Relaxed structures: Fe3Al on amorphous HfO2

The learned potential PET-MAD made the oxide and the electrode by melting and quenching. DFT then relaxed the atoms toward forces of 0.1 eV/Å.

A periodic stack of oxide and electrode (Al23Fe70Hf42O84), relaxed in r2SCAN:
219
Lattice="10.5 0 0 0 10.5 0 0 0 25.3321" pbc="T T T"
Hf 5.177 0.307 0.163
O 8.71 2.956 0.152
Hf 3.925 5.854 0.228
O 7.089 9.032 0.69
O 1.098 2.266 0.82
Hf 6.944 7.015 0.988
O 0.184 7.701 1.11
O 8.644 0.427 1.546
O 0.365 4.664 1.521
O 4.689 9.45 1.506
O 3.33 4.38 1.588
O 1.928 9.972 1.628
O 5.471 5.821 1.658
O 3.177 7.063 1.769
O 5.964 1.249 1.911
Hf 10.453 9.59 2
Hf 1.822 3.409 2.348
O 8.6 6.615 2.288
Hf 6.777 9.737 2.544
Hf 0.086 6.304 2.623
Hf 3.265 8.944 2.824
O 6.529 7.82 2.938
O 0.181 0.826 3.105
Hf 8.774 1.63 3.202
Hf 4.109 5.735 3.238
O 2.854 1.875 3.255
Hf 4.825 1.894 3.421
O 8.438 3.481 3.398
O 0.916 8.064 3.44
O 8.799 9.137 3.428
O 2.077 5.294 3.595
O 4.981 3.889 3.77
O 4.893 10.267 3.822
O 7.39 0.53 4.182
O 0.784 3.282 4.186
Hf 8.033 7.211 4.264
O 4.031 7.494 4.252
O 9.634 5.776 4.409
O 2.313 9.91 4.502
Hf 1.342 1.226 4.764
O 6.491 5.954 4.977
O 9.533 1.688 5.152
Hf 9.375 3.868 5.165
O 5.454 1.938 5.346
Hf 1.083 8.448 5.417
O 6.867 8.59 5.497
Hf 1.915 4.556 5.567
O 9.546 8.169 5.641
Hf 8.848 10.116 5.6
O 3.967 5.264 5.718
Hf 5.753 10.344 5.678
Hf 5.73 3.992 5.77
O 2.515 2.464 5.975
O 1.576 6.615 6.022
O 0.395 10.337 5.997
Hf 5.198 7.192 6.066
O 7.696 3.713 6.235
O 4.387 9.08 6.456
O 0.241 4.224 6.63
O 7.48 0.416 6.85
Al 3.224 2.19 7.625
Fe 5.911 1.345 7.798
Al 3.725 5.089 7.777
Al 1.507 6.799 7.83
Fe 0.424 10.386 7.969
Al 7.568 3.634 8.055
Al 4.015 9.805 8.087
Fe 1.48 4.342 8.324
Fe 9.768 8.275 8.299
Fe 5.967 5.734 8.375
Al 8.387 0.23 8.53
Fe 5.213 3.429 8.672
Fe 9.729 4.524 8.884
Fe 3.87 7.317 8.948
Al 0.653 2.206 9.079
Fe 8.181 6.311 9.249
Fe 6.123 7.861 9.323
Fe 1.72 8.752 9.252
Fe 2.306 0.584 9.562
Fe 4.506 1.27 9.674
Fe 6.235 10.132 9.655
Fe 6.754 1.97 9.902
Fe 8.947 2.519 9.918
Fe 2.975 3.217 9.898
Fe 2.363 5.82 9.923
Fe 0.022 6.577 9.96
Fe 8.301 8.605 10.113
Fe 10.38 0.173 10.293
Fe 4.691 5.124 10.254
Fe 7.069 4.331 10.369
Fe 4.063 9.383 10.491
Fe 0.774 4.109 10.71
Fe 8.16 0.407 11.103
Fe 2.273 7.73 11.345
Fe 6.682 6.391 11.354
Fe 4.436 7.078 11.409
Fe 0.011 8.549 11.427
Fe 4.976 3.044 11.5
Fe 1.493 1.966 11.649
Fe 9.199 4.54 11.661
Fe 6.304 8.666 11.674
Al 1.867 10.021 11.807
Fe 3.604 1.108 11.872
Fe 8.908 6.848 11.925
Al 5.875 0.603 11.961
Fe 2.881 4.735 11.976
Fe 9.733 2.104 12.091
Fe 7.353 2.701 12.148
Fe 0.804 6.231 12.418
Fe 8.421 9.14 12.623
Fe 4.059 9.239 12.893
Fe 0.751 3.9 13.12
Fe 4.942 4.836 13.225
Fe 7.371 4.975 13.202
Fe 10.323 10.479 13.215
Fe 3.053 6.771 13.398
Fe 7.842 0.855 13.615
Al 3.122 2.785 13.575
Fe 5.421 7.177 13.647
Fe 6.286 9.529 13.914
Fe 8.999 3.271 13.976
Fe 7.724 7.278 13.964
Fe 10.119 7.939 14.014
Fe 1.864 8.655 14.023
Fe 2.507 0.447 14.067
Fe 9.728 5.521 14.089
Fe 4.848 1.097 14.305
Fe 0.658 1.934 14.438
Fe 2.389 4.813 14.585
Al 6.669 2.844 14.702
Fe 8.508 9.364 15.101
Fe 1.23 6.64 15.43
Fe 4.322 9.248 15.367
Fe 8.883 1.504 15.55
Al 6.454 5.568 15.596
Fe 0.519 10.252 15.641
Al 4.47 3.796 15.666
Al 3.992 6.709 15.678
Fe 0.469 4.044 15.798
Fe 6.258 8.032 15.796
Al 6.596 0.266 16.015
Fe 8.74 6.44 15.963
Fe 2.372 2.682 16.226
Al 8.545 3.952 16.361
Fe 2.305 8.549 16.467
Al 2.984 0.436 16.587
Al 10.298 8.258 16.772
Al 0.24 1.787 17.02
Al 2.542 5.084 17.079
Fe 8.929 10.349 17.163
Al 10.437 5.708 17.421
Al 7.754 7.885 17.546
Al 4.785 8.211 17.815
O 5.615 1.73 18.199
Hf 4.112 2.919 18.465
O 2.88 4.753 18.893
O 8.319 10.284 18.997
O 5.44 9.281 19.146
Hf 1.089 3.446 19.227
O 0.164 5.333 19.162
O 4.774 6.961 19.214
O 7.553 7.303 19.209
Hf 6.505 0.467 19.386
Hf 10.22 0.142 19.476
O 2.785 2.179 19.792
O 10.164 2.153 19.895
O 5.248 4.102 19.965
O 1.645 10.088 19.974
Hf 9.17 6.358 20.072
O 9.991 8.481 20.252
O 8.341 4.603 20.465
Hf 3.953 5.655 20.476
Hf 6.189 7.934 20.546
O 7.315 1.795 20.717
O 5.026 0.712 20.968
Hf 1.413 8.307 20.984
Hf 3.097 0.572 21.091
O 2.212 6.483 21.058
Hf 6.775 3.645 21.154
O 0.976 3.648 21.337
O 7.061 9.632 21.276
O 9.753 0.345 21.52
O 7.919 7.211 21.729
O 3.194 9.091 21.711
O 10.313 6.338 21.79
O 4.936 7.037 21.86
Hf 9.884 2.368 21.953
O 3.431 4.484 22.15
Hf 9 9.006 22.213
Hf 6.56 0.775 22.548
Hf 1.407 5.187 22.576
O 5.558 2.652 22.715
O 0.601 8.831 22.668
O 2.61 1.37 22.844
O 7.079 4.806 22.792
O 8.075 2.337 22.953
O 9.825 4.147 23.142
Hf 8.778 5.995 23.282
Hf 4.064 8.242 23.416
Hf 3.718 3.062 23.544
O 8.104 10.247 23.507
O 5.206 9.974 23.611
O 0.079 1.722 23.877
O 9.195 7.867 23.943
O 2.649 6.76 24.006
O 1.992 3.941 24.205
Hf 6.947 3.628 24.408
O 0.264 5.91 24.358
O 2.522 9.3 24.439
Hf 0.758 7.921 24.548
O 6.681 1.45 24.737
O 4.968 4.17 24.764
O 5.228 7.225 24.799
Hf 1.75 0.652 24.873
Hf 8.826 0.962 24.902
Hf 0.072 3.756 25.047
O 7.769 5.524 25.073
O 3.643 1.513 25.191
O 10.47 10.05 25.266

A periodic stack of oxide and electrode (Al23Fe70Hf42O84), relaxed in r2SCAN:
219
Lattice="10.5 0 0 0 10.5 0 0 0 25.1802" pbc="T T T"
Hf 2.814 0.056 0.012
O 0.808 0.92 0.104
O 6.875 8.693 0.073
Hf 7.626 0.01 0.422
Hf 8.178 6.4 0.482
Hf 5.493 3.117 0.62
O 4.429 1.242 0.685
O 9.51 7.944 0.756
O 7.107 1.895 0.872
O 0.994 5.617 0.875
O 3.725 8.923 1.145
Hf 2.348 7.231 1.278
Hf 5.499 8.166 1.658
O 9.244 10.456 1.666
O 6.797 6.659 1.912
O 2.269 0.557 2.039
Hf 0.344 1.246 2.041
O 4.024 3.364 2.035
O 4.1 6.476 2.043
O 9.506 2.828 2.054
O 6.594 9.866 2.16
O 6.528 3.98 2.258
O 9.03 5.774 2.386
Hf 0.166 4.603 2.485
O 1.364 8.521 2.479
Hf 9.847 8.658 2.64
Hf 3.975 1.347 2.772
Hf 7.67 2.436 2.952
O 1.282 2.894 3.041
O 1.868 5.748 3.098
Hf 3.73 4.91 3.243
O 5.919 1.377 3.498
Hf 7.185 5.563 3.558
O 0.094 10.376 3.714
O 5.663 8.192 3.868
O 8.352 8.662 3.967
O 3.686 10.209 4.064
Hf 6.847 10.08 4.205
O 8.042 3.852 4.323
O 8.33 1.02 4.358
O 5.35 5.182 4.402
O 0.102 7.583 4.36
Hf 1.816 9.455 4.431
O 3.466 2.328 4.468
O 0.13 4.709 4.587
O 2.785 7.622 4.699
Hf 1.541 2.973 5.141
O 2.898 4.669 5.188
O 8.106 6.308 5.202
Hf 1.407 6.182 5.274
O 1.539 0.931 5.385
Hf 4.521 8.295 5.483
Hf 9.893 0.628 5.731
O 10.046 2.616 5.761
Hf 9.191 7.887 5.783
O 5.586 10.085 5.841
Hf 3.966 0.932 5.934
Hf 8.967 4.503 6.086
O 0.474 9.202 6.221
O 8.304 9.705 6.28
Hf 4.954 4.493 6.384
O 3.045 9.532 6.384
O 5.147 2.469 6.491
O 4.651 6.69 6.612
O 6.944 4.618 6.746
O 10.236 6.32 6.68
Fe 2.321 4.241 7.524
Al 1.755 9.138 7.612
Fe 0.102 3.013 7.758
Al 3.165 6.555 7.753
Fe 3.987 2.561 8.143
Al 7.942 9.724 8.05
Al 0.312 5.538 8.29
Fe 2.064 1.25 8.452
Al 6.879 5.031 8.509
Al 8.246 2.581 8.575
Fe 5.898 0.914 8.718
Al 10.152 0.701 8.85
Fe 4.383 4.485 9.496
Fe 1.706 3.253 9.564
Al 5.227 6.911 9.553
Fe 7.95 7.078 9.582
Fe 3.678 10.305 9.744
Fe 6.16 2.941 9.837
Fe 8.962 4.801 9.835
Fe 2.772 7.944 9.753
Fe 2.364 5.682 9.885
Fe 1.12 9.57 9.893
Fe 9.248 9.021 10.022
Al 6.383 9.174 10.013
Fe 7.953 0.661 10.062
Fe 0.32 7.133 10.284
Fe 9.996 2.703 10.414
Fe 3.866 2.074 10.468
Fe 1.756 1.206 11.038
Fe 5.879 0.787 11.174
Fe 0.434 4.907 11.227
Al 6.895 5.081 11.213
Fe 9.998 0.434 11.514
Fe 4.322 8.6 11.483
Fe 7.795 2.526 11.551
Fe 2.72 4.047 11.577
Fe 4.425 5.879 11.613
Fe 6.317 7.438 11.798
Fe 8.662 6.817 11.929
Fe 2.155 9.237 11.964
Fe 10.391 8.586 12.132
Al 5.131 3.343 12.194
Fe 2.129 6.631 12.259
Fe 7.952 9.576 12.257
Fe 3.938 0.541 12.472
Fe 9.143 4.332 12.566
Fe 0.252 2.45 12.726
Fe 2.922 2.546 13.344
Fe 5.679 9.424 13.259
Fe 1.633 0.53 13.438
Fe 6.218 1.333 13.404
Fe 10.489 6.224 13.498
Fe 8.591 1.508 13.572
Fe 1.281 4.296 13.639
Fe 3.651 4.857 13.695
Fe 4.208 7.282 13.716
Fe 5.922 5.54 13.753
Al 7.262 3.549 13.897
Fe 10.044 10.284 13.951
Fe 6.967 7.565 14.051
Fe 9.215 8.027 14.182
Fe 1.149 8.391 14.251
Al 3.378 9.5 14.394
Fe 7.67 9.904 14.769
Fe 9.42 3.392 14.932
Fe 8.495 5.716 14.856
Fe 2.01 6.223 14.864
Al 5.05 3.29 15.126
Fe 5.356 0.266 15.273
Fe 3.276 1.341 15.278
Fe 0.949 2.235 15.273
Fe 5.362 8.356 15.704
Fe 1.391 10.397 15.846
Fe 7.072 1.754 15.864
Fe 0.582 4.683 15.887
Fe 4.046 5.824 15.912
Fe 9.336 1.03 15.969
Fe 2.789 3.809 15.965
Fe 6.327 6.025 16.213
Fe 9.766 9.273 16.186
Al 10.474 6.997 16.28
Fe 7.971 7.662 16.344
Fe 2.6 7.996 16.264
Fe 7.465 3.98 16.42
Fe 4.893 1.843 17.114
Al 6.949 9.91 17.064
Al 3.819 9.99 17.067
Al 2.267 1.802 17.395
Al 9.811 3.241 17.439
Al 2.07 5.759 17.577
Al 4.936 4.4 17.707
Al 4.49 7.327 17.699
Al 1.108 9.121 17.849
Hf 7.414 1.829 18.642
Hf 8.159 5.381 18.577
O 9.497 1.856 18.699
O 7.127 10.161 18.835
O 9.954 4.371 18.93
O 5.385 2.148 19.048
O 2.133 1.502 19.18
O 2.04 5.469 19.403
O 4.749 4.632 19.495
O 4.657 7.32 19.472
O 0.643 9.746 19.505
Hf 4.014 0.881 19.746
O 7.402 3.868 19.674
O 7.461 6.905 19.766
Hf 6.161 8.649 19.853
Hf 0.29 1.258 20.014
O 10.091 6.695 20.405
Hf 0.487 4.813 20.636
O 4.758 9.827 20.607
O 7.099 1.506 20.715
Hf 3.621 6.007 20.653
Hf 5.805 3.356 20.854
Hf 0.491 8.428 20.991
O 2.315 7.656 21.135
O 4.075 2.168 21.304
O 0.965 2.742 21.256
O 9.742 0.774 21.612
Hf 8.311 6.855 21.666
O 6.751 8.371 21.769
O 4.421 4.555 21.937
O 9.262 8.626 21.968
O 1.999 5.018 22.069
O 9.493 4.962 22.126
O 6.827 5.471 22.333
O 4.42 7.112 22.405
Hf 7.832 1.119 22.488
Hf 2.946 3.154 22.712
O 1.061 9.581 22.663
O 6.685 2.855 22.771
O 0.584 7.065 23.086
Hf 2.592 7.952 23.168
O 2.519 1.286 23.444
Hf 0.401 1.391 23.356
Hf 8.123 4.18 23.414
O 9.105 2.427 23.476
Hf 5.734 8.717 23.486
Hf 5.112 5.533 23.647
O 6.557 0.119 23.677
O 3.879 9.446 23.712
O 8.408 7.141 23.77
O 1.156 3.34 23.865
Hf 10.027 8.606 23.972
Hf 0.83 5.28 24.058
O 9.133 10.433 24.078
O 4.2 3.758 24.313
O 2.745 6.315 24.424
O 5.301 7.133 24.787
O 6.679 4.744 24.875
O 9.38 4.93 24.872
O 1.556 8.672 24.962

A periodic stack of oxide and electrode (Al23Fe70Hf42O84), relaxed in r2SCAN:
219
Lattice="10.5 0 0 0 10.5 0 0 0 24.7816" pbc="T T T"
O 1.089 0.946 0.266
Hf 1.069 4.474 0.413
O 7.754 2.912 0.553
Hf 6.016 9.482 0.688
O 9.821 5.8 0.871
O 7.258 5.543 1.103
O 4.744 2.741 1.222
O 10.303 3.128 1.233
O 1.931 6.206 1.195
O 4.568 6.123 1.334
O 7.512 8.046 1.421
O 9.877 9.512 1.506
O 4.209 0.208 1.575
Hf 6.556 1.806 1.697
Hf 0.833 7.974 1.753
O 2.007 9.572 1.822
Hf 10.363 1.092 1.879
O 2.423 3.829 1.894
Hf 8.638 4.239 1.89
O 7.242 10.45 2.039
O 5.136 8.449 2.225
Hf 6.221 6.658 2.461
Hf 3.21 5.572 2.833
O 1.482 1.456 2.891
Hf 3.516 2.326 2.861
O 8.476 2.255 2.912
O 2.495 7.585 3.148
Hf 8.504 9.195 3.099
Hf 3.584 9.391 3.158
O 9.801 4.938 3.417
O 10.124 7.698 3.388
O 5.673 1.987 3.538
O 7.174 4.851 3.491
O 4.251 4.008 3.708
O 9.898 0.155 3.789
O 7.46 7.615 3.931
O 4.874 6.369 4.007
O 3.541 0.692 4.214
O 1.774 5.552 4.269
O 7.379 10.392 4.615
Hf 8.661 6.139 4.662
O 1.817 9.403 4.67
O 2.218 2.827 4.765
Hf 0.491 4.054 4.839
Hf 1.387 0.827 4.878
Hf 8.57 1.484 4.879
Hf 5.889 4.038 4.928
O 4.888 9.137 4.868
Hf 1.387 7.482 4.986
Hf 5.487 0.628 5.138
O 10.395 2.161 5.312
O 7.127 2.587 5.638
O 9.146 4.419 5.746
O 10.138 6.908 5.795
Hf 5.1 7.356 5.804
O 6.904 5.93 5.886
O 4.662 2.37 5.961
O 3.057 7.259 6.111
O 4.582 4.975 6.299
Hf 3.096 3.548 6.494
O 1.255 4.54 6.599
Al 8.8 4.063 7.402
Fe 9.957 7.441 7.61
Al 9.368 10.382 7.644
Al 7.258 6.326 7.68
Al 6.166 10.094 7.731
Fe 4.76 1.646 7.837
Al 2.914 7.576 7.905
Al 4.842 5.146 8.085
Al 1.908 1.289 8.174
Fe 7.389 2.026 8.254
Al 1.058 4.713 8.366
Fe 5.335 7.763 8.52
Fe 7.666 8.518 8.54
Fe 1.174 9.296 8.515
Fe 3.83 9.916 8.722
Fe 3.08 3.602 9.082
Fe 7.306 4.432 9.24
Fe 9.624 2.984 9.344
Fe 9.457 5.613 9.257
Fe 1.008 6.989 9.553
Fe 9.663 8.597 9.575
Fe 5.353 3.243 9.665
Fe 3.094 5.836 9.736
Fe 8.001 0.08 9.848
Fe 5.807 0.755 9.86
Fe 10.297 0.55 9.99
Fe 3.672 1.637 10.06
Fe 5.518 6.036 10.157
Fe 7.724 6.888 10.182
Fe 3.367 8.218 10.431
Fe 2.129 10.486 10.408
Fe 1.415 2.426 10.455
Fe 7.479 2.371 10.703
Fe 5.952 8.691 10.652
Al 0.776 4.758 11.075
Fe 0.716 8.865 11.204
Fe 8.485 4.793 11.43
Fe 4.28 10.312 11.445
Fe 3.445 3.963 11.483
Fe 9.914 6.837 11.611
Fe 8.381 8.796 11.556
Fe 9.794 2.667 11.664
Fe 6.07 4.368 11.768
Fe 1.909 6.851 11.917
Fe 5.191 2.178 12.005
Fe 4.296 6.529 12.105
Fe 6.552 0.251 12.161
Fe 0.69 0.68 12.246
Fe 6.679 6.861 12.345
Fe 8.853 0.498 12.4
Fe 2.909 1.493 12.39
Fe 2.456 9.39 12.857
Fe 7.809 2.771 12.965
Fe 1.273 2.998 12.97
Fe 5 8.771 13.058
Fe 9.869 4.551 13.376
Fe 2.299 5.026 13.426
Al 10.335 9.125 13.491
Fe 8.735 7.079 13.695
Fe 7.285 9.02 13.674
Fe 4.712 4.823 13.777
Fe 7.304 5.055 13.783
Fe 4.317 0.453 14.001
Fe 3.19 7.435 14
Fe 0.713 6.675 14.064
Fe 9.925 1.848 14.176
Fe 5.79 2.817 14.245
Fe 1.575 0.711 14.508
Al 7.372 1.002 14.602
Al 5.601 6.899 14.739
Fe 3.17 2.801 14.808
Fe 8.396 3.438 15.196
Fe 0.833 4.157 15.263
Fe 1.716 8.744 15.262
Fe 8.879 9.875 15.356
Fe 3.19 5.669 15.501
Fe 9.281 5.694 15.576
Al 5.646 9.388 15.578
Fe 10.045 7.956 15.689
Fe 7.01 5.208 16.123
Al 7.681 7.733 16.073
Al 5.188 1.364 16.202
Al 4.878 4.032 16.341
Al 3.029 0.095 16.366
Fe 9.284 1.49 16.455
Al 3.633 7.93 16.531
Fe 1.158 2.031 16.579
Al 1.162 6.42 16.681
Al 0.338 10.089 16.89
Fe 2.4 4.077 17.031
Al 7.15 2.762 17.148
Al 7.439 0.002 17.247
Al 9.786 3.769 17.157
O 4.221 4.001 18.138
O 6.225 6.546 18.29
O 3.597 7.705 18.289
O 0.845 6.732 18.446
Hf 3.754 2.008 18.48
O 0.327 9.803 18.713
O 1.818 2.885 18.796
O 9.621 4.498 18.791
O 7.157 3.161 18.906
Hf 7.606 5.144 18.993
Hf 4.356 5.877 18.986
O 7.075 10.217 19.028
O 8.515 7.35 19.144
Hf 1.079 4.877 19.266
Hf 6.78 8.25 19.335
Hf 0.536 1.21 19.425
O 2.757 0.487 19.574
Hf 10.341 8.022 19.651
Hf 3.314 9.038 19.794
O 9.238 1.469 20.093
O 4.977 1.665 20.089
Hf 7.214 1.561 20.194
O 2.814 5.458 20.245
O 5.694 5.061 20.27
O 4.936 7.748 20.32
O 1.75 8.413 20.62
O 8.109 5.326 20.898
O 0.76 4.058 21.124
O 0.059 6.593 21.135
O 1.395 1.516 21.35
O 7.142 8.411 21.312
O 9.897 9.188 21.312
Hf 3.45 1.266 21.5
O 4.154 9.8 21.544
O 7.247 3.012 21.622
O 7.173 0.517 21.994
O 3.651 3.275 21.994
Hf 6.411 4.876 22.121
Hf 9.668 4.897 22.102
Hf 2.34 4.852 22.168
Hf 5.372 8.295 22.328
O 2.721 6.908 22.575
Hf 0.949 8.057 22.579
Hf 8.453 9.489 22.599
O 9.502 3.032 23.018
O 5.262 6.414 22.987
O 1.471 10.025 22.976
Hf 0.465 1.541 23.167
O 8.033 5.516 23.305
Hf 7.602 2.076 23.402
O 0.653 5.516 23.392
O 3.599 1.114 23.569
O 5.854 3.492 23.553
O 9.624 8.038 23.641
O 9.159 0.595 23.654
O 1.667 3.102 23.76
O 6.938 8.59 23.802
Hf 4.049 3.019 24.144
O 3.208 4.87 24.13
O 4.353 8.765 24.233
Hf 3.459 6.829 24.514
O 6.336 0.84 24.627
O 1.783 8.164 24.576
Hf 8.356 6.853 24.724
Hf 2.622 10.123 24.705

A periodic stack of oxide and electrode (Al23Fe70Hf42O84), relaxed in r2SCAN:
219
Lattice="10.5 0 0 0 10.5 0 0 0 24.6924" pbc="T T T"
O 10.033 4.62 0.041
O 9.682 0.439 0.107
Hf 0.047 2.526 0.081
Hf 3.508 6.944 0.385
O 4.614 0.186 0.517
Hf 3.497 1.93 0.471
Hf 7.279 7.267 0.475
O 1.575 1.216 0.91
O 8.57 2.762 0.866
O 7.232 10.466 0.873
O 4.189 5.127 1.149
O 5.367 7.635 1.092
O 5.593 2.934 1.243
O 6.918 5.263 1.342
O 9.119 6.53 1.335
O 1.682 6.251 1.422
O 0.588 9.005 1.389
Hf 9.101 9.566 1.749
O 3.135 8.47 1.753
Hf 7.127 1.703 1.864
Hf 8.948 4.552 1.912
Hf 4.976 9.463 2.122
O 0.325 3.398 2.202
O 7.483 8.354 2.313
O 3.23 2.823 2.383
Hf 2.286 4.668 2.427
O 8.595 0.63 2.871
Hf 5.568 4.659 2.901
O 3.298 0.045 3.054
O 5.759 0.76 3.105
Hf 1.729 9.294 3.129
O 7.493 3.478 3.173
O 9.778 8.755 3.545
O 3.753 5.505 3.612
O 0.718 0.519 3.668
O 9.221 5.576 3.679
Hf 8.176 7.364 3.94
Hf 4.093 1.641 4.032
O 6.261 6.264 4.017
Hf 0.661 2.453 4.117
O 5.118 8.805 4.081
O 1.268 4.593 4.169
O 5.372 3.246 4.446
O 2.379 8.109 4.704
Hf 9.105 0.032 4.753
O 9.313 2.147 4.775
Hf 4.362 7.077 4.872
O 2.542 2.467 5.015
O 7.702 8.953 5.078
Hf 7.329 2.845 5.244
Hf 10.088 5.191 5.482
O 7.319 0.865 5.576
Hf 5.985 9.811 5.745
O 4.417 0.653 5.784
O 9.428 7.16 5.762
O 8.273 4.439 5.899
O 0.055 9.852 5.916
O 0.465 3.433 6.146
Hf 2.491 4.21 6.16
O 4.025 5.619 6.281
O 1.31 5.999 6.298
Hf 0.939 8.09 6.365
O 5.198 8.053 6.516
Al 8.576 7.345 7.388
Fe 10.453 0.317 7.64
Al 4.12 0.927 7.585
Fe 8.371 4.075 7.788
Al 0.223 3.045 7.948
Al 4.047 5.687 8.088
Fe 1.236 5.898 8.277
Al 5.282 8.439 8.293
Fe 6.215 2.881 8.409
Al 1.977 9.722 8.527
Fe 2.011 1.52 8.799
Fe 2.575 3.75 8.752
Fe 0.037 8.207 8.805
Al 6.713 5.441 8.901
Al 8.162 9.428 8.875
Fe 6.134 0.389 9.008
Al 8.512 1.667 9.019
Fe 9.326 6.018 9.152
Fe 2.728 7.607 9.182
Fe 4.237 1.89 9.847
Fe 10.3 10.473 9.87
Fe 4.703 4.206 9.963
Fe 3.918 9.703 10.001
Fe 4.904 6.794 10.124
Fe 0.519 4.505 10.173
Fe 8.576 3.925 10.259
Fe 2.738 5.526 10.295
Fe 0.379 2.16 10.459
Fe 0.805 6.828 10.612
Fe 7.549 7.07 10.612
Fe 6.129 8.977 10.638
Fe 6.668 2.455 10.715
Fe 9.41 8.415 10.887
Fe 1.508 9.045 11.026
Fe 2.297 0.704 11.171
Fe 7.777 0.054 11.251
Al 2.603 3.247 11.335
Fe 5.337 0.627 11.537
Fe 6.396 5.148 11.454
Fe 9.427 5.765 11.628
Fe 3.041 7.427 11.743
Fe 8.883 2.028 11.814
Fe 5.043 3.262 12.321
Fe 4.052 5.421 12.282
Al 10.241 10.422 12.261
Fe 10.332 3.777 12.421
Fe 5.8 7.428 12.413
Fe 3.918 9.441 12.433
Al 1.564 5.559 12.768
Fe 7.705 3.95 12.941
Fe 0.034 7.589 12.94
Fe 1.118 1.978 13.034
Fe 8.195 8.716 13.001
Fe 3.683 1.393 13.09
Fe 7.87 6.347 13.148
Fe 6.573 1.802 13.304
Fe 1.852 10.282 13.513
Fe 6.053 9.823 13.648
Fe 8.434 0.556 13.825
Fe 3.054 3.657 13.817
Fe 2.201 8.031 13.993
Al 5.604 5.256 14.137
Fe 9.882 5.375 14.186
Fe 4.495 7.755 14.3
Fe 9.19 2.894 14.378
Fe 10.281 9.274 14.469
Fe 3.164 5.861 14.807
Fe 6.735 7.615 14.757
Fe 0.08 1.005 14.993
Fe 3.857 9.982 14.961
Fe 4.516 2.381 15.113
Al 0.953 3.672 15.102
Fe 9.117 7.393 15.185
Fe 2.288 1.481 15.27
Al 6.866 3.235 15.412
Fe 7.785 5.447 15.433
Fe 7.838 9.497 15.532
Fe 6.115 0.765 15.671
Fe 0.954 7.181 15.753
Fe 1.623 9.716 16.039
Al 8.478 1.187 16.259
Fe 4.468 4.452 16.481
Fe 5.398 6.543 16.458
Fe 5.629 9.086 16.485
Al 3.33 7.892 16.554
Al 9.873 5.577 16.8
Fe 9.783 9.197 16.806
Al 2.662 2.963 17.011
Al 2.178 5.435 16.961
Al 3.748 0.511 17.124
Al 7.589 7.486 17.165
Al 5.524 2.483 17.446
O 9.329 2.119 17.51
Fe 6.759 4.918 17.494
O 0.742 9.574 18.113
Hf 0.365 1.086 18.378
Hf 1.062 7.612 18.547
O 3.182 7.959 18.515
O 1.829 2.773 18.669
O 10.121 5.723 18.652
O 2.215 5.581 18.816
O 8.455 7.945 18.77
O 6.033 9.407 18.909
O 3.409 0.421 18.988
Hf 7.903 2.335 18.985
O 7.728 4.274 19.024
Hf 4.399 5.946 18.997
O 5.782 2.141 19.263
O 8.81 0.367 19.374
Hf 3.744 2.482 19.652
O 10.016 2.69 19.815
Hf 8.181 6.09 19.76
Hf 4.24 9.219 19.767
Hf 0.715 4.41 19.89
Hf 7.65 9.287 20.091
O 0.75 0.513 20.31
O 6.092 5.949 20.252
O 0.888 7.689 20.503
O 3.962 7.089 20.818
O 7.714 2.083 21.023
O 9.402 4.952 20.989
O 4.516 3.767 21.062
O 2.201 2.746 21.238
O 7.716 7.521 21.21
O 5.644 9.072 21.345
O 4.343 1.044 21.376
Hf 9.649 1.346 21.357
O 1.784 5.267 21.362
O 2.969 9.364 21.434
Hf 2.216 0.739 21.615
Hf 5.922 2.378 21.848
O 8.632 10.134 21.837
Hf 2.174 7.354 21.945
Hf 5.802 7.05 22.007
Hf 2.982 4.24 22.655
O 0.571 0.755 22.802
O 9.757 2.852 22.864
Hf 8.903 4.744 22.905
O 9.877 6.46 23.009
O 6.317 0.746 23.064
O 7.043 3.586 23.056
Hf 4.698 9.937 23.052
O 4.66 5.519 23.152
O 4.008 8.027 23.379
O 7.147 5.995 23.545
O 2.905 0.401 23.565
O 4.498 2.911 23.585
O 1.281 8.329 23.609
O 6.506 8.595 23.632
O 2.215 6.013 23.655
Hf 7.878 10.059 23.666
O 2.034 3.257 24.231
Hf 5.806 4.403 24.393
Hf 1.098 10.152 24.419
O 8.895 8.492 24.607
Hf 0.191 6.84 24.681
